Relaxed point defects in Ca3GeO (Pnma)

Each is one defect in a periodic cell, named by the atoms that it adds and removes. Nearby atoms may have rearranged, and its site needn't be the most stable one. Unless it was free, the lattice is the bulk crystal's, which may come from another functional.

V in place of one Ca atom (Ca47Ge16O16V, charge +3, atomic moments summing to 2 μB), relaxed in HSE06:
80
Lattice="-13.2972 0 0 -6.6486 -9.413 6.6692 -6.6486 9.413 6.6692" pbc="T T T"
O -6.63 0.006 0.005
Ca -8.346 -0.188 1.633
Ca -1.698 -0.076 1.633
Ca -5.024 -0.178 1.724
Ca -11.664 0.099 1.681
Ge -13.329 2.357 3.155
Ca -9.802 2.355 3.234
Ca -3.352 2.356 3.152
Ge -13.307 -2.306 3.299
O -9.963 0.014 3.335
O -3.333 0 3.342
O -9.963 4.696 3.336
O -3.331 4.71 3.34
Ge -6.66 -2.382 3.35
Ge -6.62 2.358 3.357
Ca -10.059 -2.348 3.469
Ca -16.662 -2.367 3.573
Ca -18.264 -5.025 5.031
Ca -11.588 -4.861 5.034
Ca -8.275 -4.854 4.972
Ca -14.934 -4.837 4.981
Ca -8.27 0.002 4.979
Ca -18.254 0.149 5.046
Ca -14.932 0.124 4.955
Ca -11.601 0.155 5.014
Ca -11.604 4.548 5.016
Ca -18.259 4.565 5.043
Ca -14.939 4.584 4.97
Ca -8.276 4.711 4.989
Ca -13.267 -2.349 6.439
Ca -13.264 7.055 6.446
Ca -6.543 -2.422 6.511
Ca -6.547 7.13 6.53
Ge -9.804 -7.064 6.649
Ge -9.98 2.352 6.631
O -6.659 -9.158 6.674
Ge -16.623 -7.063 6.697
O -6.664 -4.961 6.685
O -13.279 -4.714 6.674
Ge -16.64 -2.383 6.695
Ge -9.968 -2.384 6.66
O -19.944 -0.037 6.674
O -13.295 0.013 6.654
Ge -16.602 2.353 6.653
O -19.944 4.744 6.678
O -13.294 4.691 6.659
Ge -16.64 7.089 6.69
Ge -9.966 7.091 6.656
V -6.822 -7.064 6.843
Ca -20.04 2.353 6.827
Ca -13.316 -7.06 6.906
Ca -13.327 2.352 6.905
Ca -8.337 -4.601 8.319
Ca -14.984 -4.515 8.311
Ca -14.999 -0.184 8.294
Ca -8.334 -0.234 8.302
Ca -14.991 4.891 8.308
Ca -8.329 4.941 8.312
Ca -18.306 -4.787 8.351
Ca -11.665 -4.521 8.384
Ca -18.327 -0.089 8.374
Ca -11.662 -0.142 8.37
Ca -18.318 4.792 8.368
Ca -11.656 4.85 8.371
Ca -9.875 2.352 9.732
Ca -16.585 2.352 9.798
Ge -19.956 -2.398 9.971
Ge -13.307 -2.323 10.023
O -23.259 0.013 10
O -16.622 0.004 9.997
Ge -19.918 2.355 10.007
Ge -13.299 2.352 10.027
O -23.261 4.691 10.002
O -16.622 4.701 9.998
Ca -16.708 -2.358 10.139
Ca -23.309 -2.339 10.245
Ca -21.565 0.129 11.637
Ca -14.907 0.132 11.617
Ca -18.227 0.15 11.713
Ca -24.902 0.295 11.695

Mn in place of one Ca atom (Ca47Ge16MnO16, charge +3, atomic moments summing to 4.1 μB), loosely relaxed in r2SCAN:
80
Lattice="-13.2972 0 0 -6.6486 -9.413 6.6692 -6.6486 9.413 6.6692" pbc="T T T"
O -6.666 0.004 0.017
O -0.008 -0.007 0.003
Ca -1.743 -0.2 1.588
Ca -8.37 -0.237 1.693
Ca -5.038 -0.082 1.704
Ca -11.721 -0.072 1.779
Ca -9.862 2.358 3.14
Ca -3.273 2.334 3.195
O -9.988 -4.714 3.346
Ge -13.341 -2.403 3.285
Ge -6.663 -2.347 3.344
O -3.322 -0.014 3.323
O -16.601 4.688 3.342
O -10.047 0.015 3.406
Ge -13.237 2.305 3.397
Ge -6.645 2.343 3.369
Ca -16.689 -2.358 3.519
Ca -10.185 -2.322 3.626
Ca -14.856 0.057 4.925
Ca -8.268 4.651 4.936
Ca -11.61 -5.028 5.024
Ca -18.26 -4.889 5.024
Ca -14.933 -4.784 4.975
Ca -8.293 -4.771 4.985
Ca -18.265 0.159 5.015
Mn -11.625 0.611 5.009
Ca -18.259 4.53 5.024
Ca -11.611 4.516 5.025
Ca -14.952 4.636 5.021
Ca -8.387 0.045 5.052
Ca -13.083 -2.32 6.372
Ca -6.562 -2.357 6.492
Ca -13.209 7.071 6.469
Ca -6.56 7.059 6.499
O -13.224 0.017 6.598
Ge -16.608 2.346 6.645
Ge -10.021 2.28 6.614
Ge -16.629 -7.056 6.673
Ge -9.938 -7.08 6.707
O -19.938 -4.722 6.69
O -13.279 -4.712 6.656
Ge -9.937 -2.402 6.706
Ge -16.618 -2.35 6.662
O -19.943 -0.014 6.678
O -13.307 4.72 6.677
O -6.668 4.688 6.661
Ge -9.996 7.04 6.657
Ge -16.637 7.065 6.671
Ca -19.99 -7.074 6.83
Ca -20.007 2.334 6.801
Ca -13.433 -7.065 6.916
Ca -13.403 2.359 6.869
Ca -11.574 -0.085 8.25
Ca -18.262 -4.622 8.344
Ca -21.602 -4.514 8.341
Ca -14.957 -4.44 8.29
Ca -14.925 -0.238 8.283
Ca -18.258 -0.07 8.331
Ca -8.356 4.895 8.29
Ca -14.999 4.973 8.34
Ca -11.647 -4.624 8.353
Ca -21.548 -0.202 8.389
Ca -18.314 4.774 8.362
Ca -11.7 4.803 8.376
Ca -16.479 2.345 9.765
Ca -9.938 2.337 9.838
O -16.608 -4.693 9.996
Ge -19.932 -2.376 10.009
Ge -13.283 -2.343 9.994
O -23.257 -0.008 10
O -16.599 0.002 9.987
Ge -19.963 2.33 9.973
Ge -13.278 2.355 10.009
O -9.979 4.69 9.983
Ca -23.343 -2.355 10.187
Ca -16.707 -2.343 10.201
Ca -14.921 0.083 11.623
Ca -21.612 0.095 11.689
Ca -24.915 0.161 11.686
Ca -18.265 0.228 11.687

Mn in place of one Ca atom (Ca47Ge16MnO16, charge +1, atomic moments summing to 4.1 μB), relaxed in r2SCAN:
80
Lattice="-13.2972 0 0 -6.6486 -9.413 6.6692 -6.6486 9.413 6.6692" pbc="T T T"
O -6.67 -0.004 0.02
Ca -1.763 -0.201 1.569
Ca -8.379 -0.273 1.696
Ca -5.047 -0.114 1.707
Ca -11.74 -0.087 1.81
Ca -9.831 2.366 3.076
Ca -3.295 2.329 3.163
Ge -13.375 -2.411 3.254
O -3.323 -0.017 3.321
O -16.605 4.681 3.347
O -9.994 -4.709 3.353
Ge -6.665 -2.346 3.352
O -10.044 0.027 3.407
Ge -13.235 2.322 3.375
Ge -6.635 2.338 3.371
Ca -16.664 -2.364 3.533
Ca -10.219 -2.309 3.681
Ca -14.902 -4.802 4.942
Ca -14.833 0.088 4.909
Ca -8.242 4.627 4.916
Ca -11.593 -5.06 5.043
Ca -18.242 -4.887 5.041
Ca -8.283 -4.78 4.98
Ca -18.268 0.145 5.017
Mn -11.613 0.776 5.016
Ca -18.242 4.525 5.043
Ca -11.595 4.5 5.041
Ca -14.936 4.602 5.004
Ca -8.407 0.068 5.069
Ca -13.052 -2.307 6.309
Ca -13.207 7.065 6.428
Ca -6.584 -2.366 6.483
Ca -6.572 7.049 6.494
Ge -16.62 -7.053 6.649
Ge -16.627 -2.346 6.648
O -13.226 0.026 6.6
Ge -16.614 2.342 6.644
Ge -10.002 2.31 6.639
Ge -9.945 -7.088 6.693
O -19.931 -4.731 6.688
O -13.274 -4.707 6.651
Ge -9.914 -2.412 6.731
O -19.944 -0.018 6.684
O -13.313 4.718 6.684
O -6.664 4.681 6.658
Ge -10 7.036 6.663
Ge -16.65 7.068 6.665
O -6.66 9.401 6.675
Ca -19.986 -7.081 6.84
Ca -19.997 2.328 6.829
Ca -13.428 2.364 6.935
Ca -13.436 -7.069 6.95
Ca -11.553 -0.104 8.22
Ca -8.314 -4.548 8.332
Ca -14.964 -4.397 8.262
Ca -14.922 -0.274 8.276
Ca -18.253 -0.095 8.332
Ca -8.384 4.869 8.263
Ca -15.03 5.014 8.333
Ca -18.275 -4.603 8.359
Ca -11.653 -4.593 8.361
Ca -21.536 -0.204 8.406
Ca -18.346 4.793 8.393
Ca -11.721 4.828 8.4
Ca -16.475 2.343 9.732
Ca -9.946 2.333 9.818
O -16.601 -4.695 9.993
Ge -19.935 -2.374 10.001
Ge -13.278 -2.342 9.999
O -23.253 -0.011 10
O -16.596 -0.003 9.986
Ge -19.952 2.327 9.985
Ge -13.274 2.359 10.028
O -9.985 4.684 9.986
Ca -23.323 -2.363 10.194
Ca -16.714 -2.348 10.236
Ca -14.915 0.098 11.615
Ca -24.915 0.14 11.686
Ca -21.613 0.117 11.696
Ca -18.265 0.232 11.689

Mn in place of one Ca atom (Ca47Ge16MnO16, charge -1, atomic moments summing to 4.1 μB), loosely relaxed in r2SCAN:
80
Lattice="-13.2972 0 0 -6.6486 -9.413 6.6692 -6.6486 9.413 6.6692" pbc="T T T"
O -13.308 0.004 0.022
O -6.661 0.005 0.004
Ca -1.898 -0.125 1.426
Ca -8.546 -0.106 1.492
Ca -5.186 -0.115 1.861
Ca -11.894 -0.074 2.014
Ca -3.304 2.355 3.16
Ge -13.383 -2.438 3.269
Ge -6.682 -2.378 3.33
O -16.593 0.001 3.32
O -9.966 -0.009 3.344
Ca -10.088 2.308 3.312
Ge -6.617 2.37 3.339
Ge -13.318 2.457 3.28
O -9.986 4.709 3.335
Ca -16.589 -2.349 3.505
Ca -10.079 -2.317 3.549
Ca -14.598 0.116 4.738
Ca -8.101 0.087 4.784
Ca -14.899 -4.828 4.924
Ca -8.244 -4.801 4.905
Ca -14.905 4.588 4.934
Ca -8.233 4.607 4.898
Ca -11.581 -4.923 5.048
Ca -18.22 -4.827 5.065
Ca -18.223 4.583 5.056
Ca -11.586 4.697 5.054
Ca -18.031 0.122 5.186
Mn -11.055 0.052 5.698
Ca -13.207 -2.334 6.416
Ca -6.59 -2.337 6.487
Ca -13.327 7.079 6.513
Ca -6.625 7.06 6.542
O -6.665 -4.684 6.65
Ge -9.964 2.352 6.628
Ge -16.597 -7.032 6.685
Ge -9.947 -7.034 6.653
O -13.296 -4.712 6.651
Ge -16.646 -2.375 6.661
Ge -10.027 -2.341 6.651
O -19.93 -0.002 6.655
O -13.224 -0.01 6.659
Ca -13.201 2.326 6.745
Ge -16.574 2.377 6.66
O -13.299 4.716 6.655
O -6.663 4.685 6.654
Ge -16.654 7.036 6.668
Ge -10.016 7.026 6.652
Ca -19.986 -7.053 6.835
Ca -19.932 2.333 6.799
Ca -13.333 -7.07 6.867
Ca -15.128 -0.113 8.091
Ca -8.51 -0.099 8.143
Ca -8.401 4.786 8.244
Ca -15.045 -4.604 8.252
Ca -8.388 -4.543 8.257
Ca -15.038 4.826 8.259
Ca -18.353 -4.611 8.393
Ca -11.725 -4.587 8.401
Ca -18.354 4.805 8.392
Ca -11.736 4.845 8.408
Ca -18.472 -0.107 8.517
Ca -11.863 -0.127 8.596
Ca -16.589 2.339 9.807
Ca -10.02 2.339 9.857
O -9.986 -4.684 9.987
Ge -19.981 -2.359 10.001
Ge -13.327 -2.388 10.019
O -23.281 0.004 10.029
O -16.608 -0.001 9.982
Ge -19.923 2.369 9.974
Ge -13.269 2.382 9.985
O -16.636 4.701 9.999
O -9.989 4.689 9.984
Ca -16.595 -2.342 10.135
Ca -23.276 -2.338 10.211
Ca -21.417 0.132 11.476
Ca -14.755 0.102 11.463
Ca -18.107 0.115 11.842
Ca -24.733 0.115 11.939

Mn in place of one Ca atom (Ca47Ge16MnO16, charge -3, atomic moments summing to 3.9 μB), loosely relaxed in r2SCAN:
80
Lattice="-13.2972 0 0 -6.6486 -9.413 6.6692 -6.6486 9.413 6.6692" pbc="T T T"
Ca -1.737 -0.343 1.587
Ca -8.391 -0.145 1.568
Ca -11.745 0.08 1.713
Ca -5.05 -0.148 1.754
Ca -3.164 2.357 3.033
Ca -9.846 2.353 3.212
Ge -13.293 -2.354 3.338
Ge -6.669 -2.358 3.306
O -16.614 -0.026 3.33
O -9.948 0.006 3.323
Ge -6.603 2.353 3.349
Ge -13.225 2.35 3.361
Ca -9.971 -2.359 3.479
Ca -16.751 -2.403 3.649
Ca -14.895 -4.863 4.938
Ca -14.88 0.088 4.903
Ca -8.209 0.063 4.923
Ca -14.885 4.62 4.907
Ca -8.213 4.642 4.926
Ca -8.222 -4.974 4.976
Ca -18.275 -5.154 5.12
Ca -11.549 -4.828 5.059
Ca -11.531 0.107 5.062
Ca -18.186 0.272 5.07
Ca -18.191 4.434 5.065
Ca -11.538 4.596 5.056
Ca -6.49 -2.393 6.388
Ca -6.489 7.1 6.387
Ca -13.274 -2.354 6.471
Ca -13.274 7.061 6.471
Ge -9.922 -7.062 6.6
Ge -10.019 -2.334 6.631
O -13.289 0 6.635
Ge -9.924 2.354 6.621
O -13.288 4.707 6.635
Ge -10.019 7.038 6.635
Ge -16.462 -7.059 6.708
O -13.268 -4.707 6.667
O -6.67 -4.686 6.68
Ge -16.626 -2.351 6.693
O -19.931 -0.011 6.661
Ge -16.576 2.354 6.675
O -19.931 4.717 6.659
Ge -16.627 7.054 6.693
O -6.669 9.39 6.68
Ca -13.326 2.353 6.767
Ca -13.264 -7.059 6.886
Ca -20.057 2.353 6.896
Mn -20.647 -7.039 7.458
Ca -15.036 -4.562 8.242
Ca -8.387 -4.362 8.261
Ca -8.377 -0.277 8.259
Ca -15.005 -0.116 8.273
Ca -15.002 4.823 8.276
Ca -8.372 4.983 8.261
Ca -18.388 -4.78 8.379
Ca -11.695 -4.558 8.42
Ca -18.356 -0.146 8.397
Ca -11.718 -0.1 8.416
Ca -11.715 4.808 8.413
Ca -18.353 4.851 8.393
Ca -16.677 2.353 9.746
Ca -9.854 2.353 9.656
Ge -13.265 2.354 9.873
O -23.265 -4.677 10.002
O -16.599 -4.714 9.994
Ge -19.942 -2.353 10.009
Ge -13.318 -2.349 9.974
O -16.613 0.013 9.99
O -9.979 0.029 10.01
Ge -19.902 2.354 10.003
O -16.614 4.694 9.989
O -9.977 4.678 10.009
Ca -16.618 -2.346 10.151
Ca -23.401 -2.302 10.32
Ca -21.541 0.157 11.603
Ca -14.866 0.271 11.644
Ca -18.193 0.121 11.731
Ca -24.921 0.447 11.795
O -19.916 0.002 13.335

Mn in place of one Ca atom (Ca47Ge16MnO16, atomic moments summing to 4.5 μB), relaxed in r2SCAN:
80
Lattice="-13.2972 0 0 -6.6486 -9.413 6.6692 -6.6486 9.413 6.6692" pbc="T T T"
O -6.662 -0.002 0.012
Ca -1.757 -0.207 1.562
Ca -8.374 -0.289 1.683
Ca -5.046 -0.148 1.704
Ca -11.744 -0.124 1.809
Ca -9.846 2.368 3.04
Ca -3.305 2.333 3.129
Ge -13.372 -2.415 3.248
O -9.987 -4.702 3.345
O -3.319 -0.013 3.315
O -16.601 4.687 3.34
Ge -6.661 -2.356 3.354
O -10.031 0.028 3.39
Ge -13.224 2.316 3.368
Ge -6.635 2.331 3.355
Ca -16.638 -2.361 3.546
Ca -10.197 -2.304 3.709
Ca -14.9 -4.831 4.943
Ca -14.827 0.108 4.898
Ca -8.241 4.579 4.917
Ca -11.589 -5.062 5.034
Ca -18.238 -4.903 5.034
Ca -8.281 -4.82 4.973
Ca -18.258 0.154 5.014
Mn -11.61 0.764 5.012
Ca -18.237 4.514 5.035
Ca -11.589 4.485 5.034
Ca -14.933 4.569 4.996
Ca -8.396 0.099 5.057
Ca -13.054 -2.302 6.275
Ca -6.605 -2.362 6.449
Ca -13.222 7.066 6.398
Ca -6.593 7.054 6.461
Ge -16.603 -7.061 6.65
O -13.268 -4.7 6.645
Ge -16.628 -2.352 6.634
O -13.226 0.029 6.598
Ge -16.599 2.333 6.642
Ge -10.001 2.307 6.635
Ge -9.934 -7.091 6.688
O -19.925 -4.726 6.678
Ge -9.908 -2.414 6.732
O -19.937 -0.014 6.677
O -13.307 4.719 6.676
O -6.655 4.686 6.652
Ge -10.004 7.036 6.657
Ge -16.657 7.066 6.652
O -6.654 9.408 6.667
Ca -19.959 -7.075 6.869
Ca -19.966 2.332 6.854
Ca -13.408 -7.065 6.96
Ca -13.411 2.367 6.953
Ca -11.547 -0.129 8.217
Ca -8.307 -4.546 8.325
Ca -14.958 -4.387 8.259
Ca -14.92 -0.29 8.268
Ca -18.251 -0.142 8.33
Ca -8.376 4.869 8.259
Ca -15.02 5.025 8.325
Ca -18.272 -4.57 8.351
Ca -11.645 -4.566 8.351
Ca -21.535 -0.209 8.392
Ca -18.334 4.83 8.384
Ca -11.707 4.85 8.388
Ca -16.498 2.347 9.703
Ca -9.956 2.339 9.789
O -16.594 -4.694 9.987
Ge -19.923 -2.377 9.999
Ge -13.268 -2.348 10
O -23.248 -0.006 9.994
O -16.59 -0.002 9.979
Ge -19.944 2.324 9.979
Ge -13.277 2.353 10.016
O -9.978 4.689 9.983
Ca -23.299 -2.359 10.208
Ca -16.678 -2.347 10.26
Ca -14.905 0.137 11.602
Ca -24.905 0.149 11.684
Ca -21.604 0.144 11.687
Ca -18.256 0.242 11.685

Mn in place of one Ca atom (Ca47Ge16MnO16, charge +2, atomic moments summing to 4.5 μB), relaxed in r2SCAN:
80
Lattice="-13.2972 0 0 -6.6486 -9.413 6.6692 -6.6486 9.413 6.6692" pbc="T T T"
O -6.628 0.004 0.007
Ca -8.345 -0.14 1.638
Ca -1.707 -0.266 1.653
Ca -5.018 -0.16 1.719
Ca -11.679 0.054 1.678
Ca -3.273 2.353 3.133
Ca -9.855 2.353 3.239
Ge -6.669 -2.365 3.324
Ge -13.299 -2.336 3.341
O -9.967 0.011 3.341
O -3.34 -0.02 3.349
Ge -13.309 2.355 3.277
O -9.968 4.696 3.341
O -3.339 4.726 3.35
Ge -6.625 2.352 3.357
Ca -9.989 -2.355 3.479
Ca -16.746 -2.398 3.624
Ca -8.271 -4.926 4.99
Ca -14.942 -4.845 4.992
Ca -11.595 -4.825 5.03
Ca -14.949 0.071 4.969
Ca -11.603 0.102 5.022
Ca -8.279 0.05 4.992
Ca -18.266 0.214 5.041
Ca -18.27 4.492 5.037
Ca -14.952 4.636 4.972
Ca -11.605 4.605 5.019
Ca -8.282 4.656 4.995
Ca -18.297 -5.124 5.071
Ca -6.534 -2.42 6.438
Ca -6.534 7.126 6.438
Ca -13.282 -2.357 6.495
Ca -13.282 7.063 6.494
O -13.302 0.003 6.648
Ge -16.603 2.356 6.645
Ge -9.977 2.355 6.615
O -13.303 4.704 6.648
O -6.678 -9.317 6.69
Ge -16.516 -7.057 6.716
Ge -9.913 -7.057 6.677
O -6.678 -4.803 6.691
O -13.276 -4.71 6.677
Ge -16.629 -2.369 6.707
Ge -9.999 -2.351 6.658
O -19.95 -0.028 6.677
O -19.95 4.734 6.677
Ge -16.629 7.075 6.707
Ge -9.999 7.057 6.659
Ca -13.332 2.353 6.815
Ca -13.284 -7.06 6.88
Ca -20.042 2.353 6.888
Mn -20.424 -7.059 7.231
Ca -18.327 -4.761 8.345
Ca -14.99 -4.567 8.31
Ca -8.354 -4.44 8.325
Ca -8.335 -0.281 8.316
Ca -14.98 -0.138 8.318
Ca -14.977 4.846 8.321
Ca -8.332 4.987 8.319
Ca -11.664 -4.547 8.386
Ca -18.324 -0.144 8.361
Ca -11.676 -0.099 8.38
Ca -11.674 4.806 8.378
Ca -18.322 4.851 8.359
Ca -9.84 2.353 9.692
Ca -16.655 2.353 9.758
Ge -13.304 2.356 9.917
Ge -19.948 -2.37 10.009
Ge -13.318 -2.34 9.992
O -23.276 0.028 10.013
O -16.627 0.013 9.997
Ge -19.912 2.353 10.024
O -23.276 4.678 10.014
O -16.627 4.694 9.997
Ca -16.637 -2.351 10.149
Ca -23.393 -2.308 10.293
Ca -21.589 0.139 11.658
Ca -18.241 0.118 11.702
Ca -14.917 0.22 11.657
Ca -24.944 0.419 11.741

Mn in place of one Ca atom (Ca47Ge16MnO16, atomic moments summing to 4.6 μB), relaxed in HSE06:
80
Lattice="-13.2972 0 0 -6.6486 -9.413 6.6692 -6.6486 9.413 6.6692" pbc="T T T"
O -6.661 -0.004 0.011
Ca -1.746 -0.201 1.572
Ca -8.367 -0.28 1.682
Ca -5.039 -0.14 1.697
Ca -11.73 -0.113 1.793
Ca -3.295 2.335 3.135
Ca -9.844 2.366 3.051
O -9.989 -4.701 3.346
Ge -13.36 -2.403 3.251
O -3.317 -0.01 3.315
O -16.6 4.688 3.339
Ge -6.656 -2.352 3.35
O -10.031 0.027 3.389
Ge -13.236 2.316 3.365
Ge -6.638 2.333 3.357
Ca -16.648 -2.359 3.537
Ca -10.197 -2.303 3.696
Ca -14.903 -4.821 4.946
Ca -14.836 0.11 4.908
Ca -8.249 4.583 4.924
Ca -11.592 -5.051 5.03
Ca -18.242 -4.895 5.03
Ca -8.283 -4.812 4.975
Ca -18.26 0.151 5.013
Mn -11.612 0.688 5.01
Ca -18.241 4.52 5.03
Ca -11.593 4.477 5.03
Ca -14.933 4.574 4.997
Ca -8.391 0.1 5.052
Ca -13.065 -2.301 6.286
Ca -13.223 7.063 6.406
Ca -6.608 -2.359 6.459
Ca -6.601 7.056 6.465
Ge -16.609 -7.06 6.647
O -13.265 -4.699 6.644
Ge -16.621 -2.351 6.64
O -13.224 0.027 6.6
Ge -16.604 2.336 6.64
Ge -10 2.307 6.636
Ge -9.938 -7.088 6.684
O -19.926 -4.723 6.678
Ge -9.913 -2.402 6.729
O -19.939 -0.01 6.676
O -13.308 4.715 6.676
O -6.656 4.687 6.651
Ge -9.997 7.034 6.662
Ge -16.651 7.066 6.657
O -6.654 9.41 6.667
Ca -19.957 -7.072 6.86
Ca -19.964 2.334 6.851
Ca -13.402 2.365 6.942
Ca -13.402 -7.066 6.953
Ca -11.556 -0.12 8.229
Ca -11.643 -4.574 8.35
Ca -8.308 -4.547 8.324
Ca -14.951 -4.395 8.262
Ca -14.921 -0.282 8.275
Ca -18.249 -0.132 8.328
Ca -8.368 4.868 8.266
Ca -15.019 5.017 8.329
Ca -18.271 -4.581 8.351
Ca -21.543 -0.201 8.385
Ca -18.331 4.824 8.379
Ca -11.701 4.838 8.381
Ca -16.492 2.346 9.71
Ca -9.946 2.342 9.798
O -16.594 -4.697 9.985
Ge -19.924 -2.379 9.994
Ge -13.267 -2.346 10
O -23.248 -0.004 9.995
O -16.591 -0.004 9.981
Ge -19.948 2.325 9.98
Ge -13.278 2.352 10.016
O -9.978 4.691 9.983
Ca -23.303 -2.358 10.203
Ca -16.688 -2.349 10.252
Ca -14.913 0.127 11.61
Ca -24.907 0.147 11.682
Ca -21.604 0.133 11.688
Ca -18.258 0.234 11.683

Mn in place of one Ca atom (Ca47Ge16MnO16, charge -1, atomic moments summing to 4.3 μB), relaxed in HSE06:
80
Lattice="-13.2972 0 0 -6.6486 -9.413 6.6692 -6.6486 9.413 6.6692" pbc="T T T"
O -13.305 0.004 0.025
O -6.66 0.007 0.007
Ca -1.889 -0.123 1.435
Ca -8.541 -0.097 1.503
Ca -5.182 -0.115 1.862
Ca -11.895 -0.075 2.01
Ca -3.306 2.354 3.168
Ge -13.377 -2.439 3.282
Ge -6.683 -2.382 3.334
O -16.591 0.001 3.323
Ca -10.076 2.317 3.31
Ge -6.622 2.372 3.332
Ge -13.311 2.45 3.281
O -9.982 4.71 3.339
O -9.982 -0.005 3.365
Ca -16.591 -2.351 3.495
Ca -10.069 -2.32 3.534
Ca -14.609 0.111 4.738
Ca -8.115 0.083 4.804
Ca -14.903 -4.831 4.935
Ca -8.252 -4.798 4.92
Ca -14.907 4.592 4.943
Ca -8.242 4.609 4.915
Ca -11.585 -4.895 5.045
Ca -18.227 -4.826 5.057
Ca -18.229 4.584 5.051
Ca -11.587 4.685 5.052
Ca -18.04 0.117 5.181
Mn -11.132 0.059 5.595
Ca -13.218 -2.336 6.435
Ca -6.597 -2.336 6.495
Ca -13.332 7.079 6.525
Ca -6.627 7.062 6.546
Ge -10.027 -2.335 6.639
O -13.214 -0.006 6.642
Ge -9.972 2.332 6.631
Ge -10.014 7.026 6.645
Ge -16.599 -7.032 6.693
Ge -9.953 -7.038 6.657
O -13.292 -4.71 6.656
O -6.661 -4.684 6.654
Ge -16.642 -2.376 6.659
O -19.93 -0.002 6.66
Ca -13.207 2.332 6.742
Ge -16.576 2.374 6.665
O -13.295 4.716 6.66
O -6.66 4.686 6.658
Ge -16.654 7.037 6.668
Ca -19.984 -7.053 6.825
Ca -19.941 2.334 6.788
Ca -13.32 -7.067 6.853
Ca -15.121 -0.104 8.1
Ca -8.498 -0.106 8.152
Ca -15.035 -4.612 8.261
Ca -8.38 -4.548 8.264
Ca -15.03 4.818 8.266
Ca -8.39 4.789 8.255
Ca -18.343 -4.611 8.39
Ca -11.71 -4.587 8.396
Ca -18.346 4.798 8.389
Ca -11.72 4.84 8.402
Ca -18.462 -0.102 8.513
Ca -11.841 -0.12 8.571
Ca -16.593 2.344 9.826
Ca -10.016 2.339 9.857
O -9.98 -4.685 9.991
Ge -19.981 -2.36 10.003
Ge -13.327 -2.39 10.018
O -23.278 0.003 10.026
O -16.606 0.002 9.982
Ge -19.928 2.368 9.969
Ge -13.273 2.382 9.98
O -16.632 4.705 10.003
O -9.984 4.689 9.988
Ca -16.594 -2.341 10.123
Ca -23.279 -2.338 10.198
Ca -21.426 0.129 11.489
Ca -14.757 0.097 11.469
Ca -18.113 0.108 11.835
Ca -24.74 0.113 11.928

Mn in place of one Ca atom (Ca47Ge16MnO16, charge +3, atomic moments summing to 4.2 μB), relaxed in HSE06:
80
Lattice="-13.2972 0 0 -6.6486 -9.413 6.6692 -6.6486 9.413 6.6692" pbc="T T T"
O -6.662 0.002 0.014
O -0.005 -0.005 0.004
Ca -1.726 -0.179 1.604
Ca -8.356 -0.23 1.692
Ca -5.03 -0.073 1.698
Ca -11.704 -0.059 1.763
Ca -9.862 2.357 3.148
Ca -3.272 2.338 3.199
O -9.986 -4.706 3.345
Ge -13.332 -2.395 3.293
Ge -6.661 -2.349 3.346
O -3.321 -0.009 3.327
O -16.605 4.694 3.339
O -10.04 0.017 3.4
Ge -13.236 2.288 3.393
Ge -6.643 2.342 3.364
Ca -16.69 -2.355 3.504
Ca -10.177 -2.319 3.611
Ca -14.866 0.058 4.938
Ca -8.275 4.65 4.948
Ca -11.619 -4.995 5.017
Ca -18.267 -4.874 5.017
Ca -14.943 -4.773 4.988
Ca -8.294 -4.761 4.985
Ca -8.382 0.047 5.049
Ca -18.273 0.143 5.01
Mn -11.621 0.545 5.012
Ca -18.267 4.542 5.017
Ca -11.617 4.502 5.019
Ca -14.959 4.639 5.024
Ca -13.095 -2.318 6.385
Ca -6.567 -2.355 6.505
Ca -13.206 7.067 6.476
Ca -6.57 7.06 6.508
O -13.228 0.017 6.605
Ge -16.616 2.342 6.644
Ge -10.019 2.279 6.616
Ge -16.631 -7.06 6.662
Ge -9.948 -7.068 6.69
O -19.939 -4.716 6.685
O -13.282 -4.705 6.658
Ge -9.944 -2.392 6.702
Ge -16.614 -2.35 6.657
O -19.945 -0.01 6.677
O -13.305 4.714 6.677
O -6.663 4.694 6.664
Ge -9.984 7.042 6.67
Ge -16.639 7.065 6.677
Ca -19.991 -7.072 6.814
Ca -20.003 2.338 6.796
Ca -13.428 -7.063 6.899
Ca -13.398 2.357 6.863
Ca -18.259 -4.637 8.337
Ca -11.647 -4.633 8.35
Ca -21.6 -4.541 8.342
Ca -14.952 -4.45 8.3
Ca -14.928 -0.231 8.295
Ca -18.255 -0.062 8.325
Ca -11.579 -0.07 8.259
Ca -8.35 4.867 8.297
Ca -14.993 4.962 8.343
Ca -21.558 -0.179 8.382
Ca -18.3 4.768 8.352
Ca -11.688 4.787 8.369
Ca -16.482 2.35 9.781
Ca -9.933 2.341 9.853
O -16.61 -4.699 9.998
Ge -19.94 -2.371 9.999
Ge -13.281 -2.346 9.994
O -23.26 -0.006 10.001
O -16.604 0.002 9.991
Ge -19.961 2.343 9.985
Ge -13.277 2.354 10.017
O -9.976 4.696 9.989
Ca -23.339 -2.353 10.175
Ca -16.714 -2.346 10.193
Ca -14.927 0.069 11.63
Ca -24.922 0.143 11.68
Ca -21.618 0.079 11.694
Ca -18.272 0.224 11.681
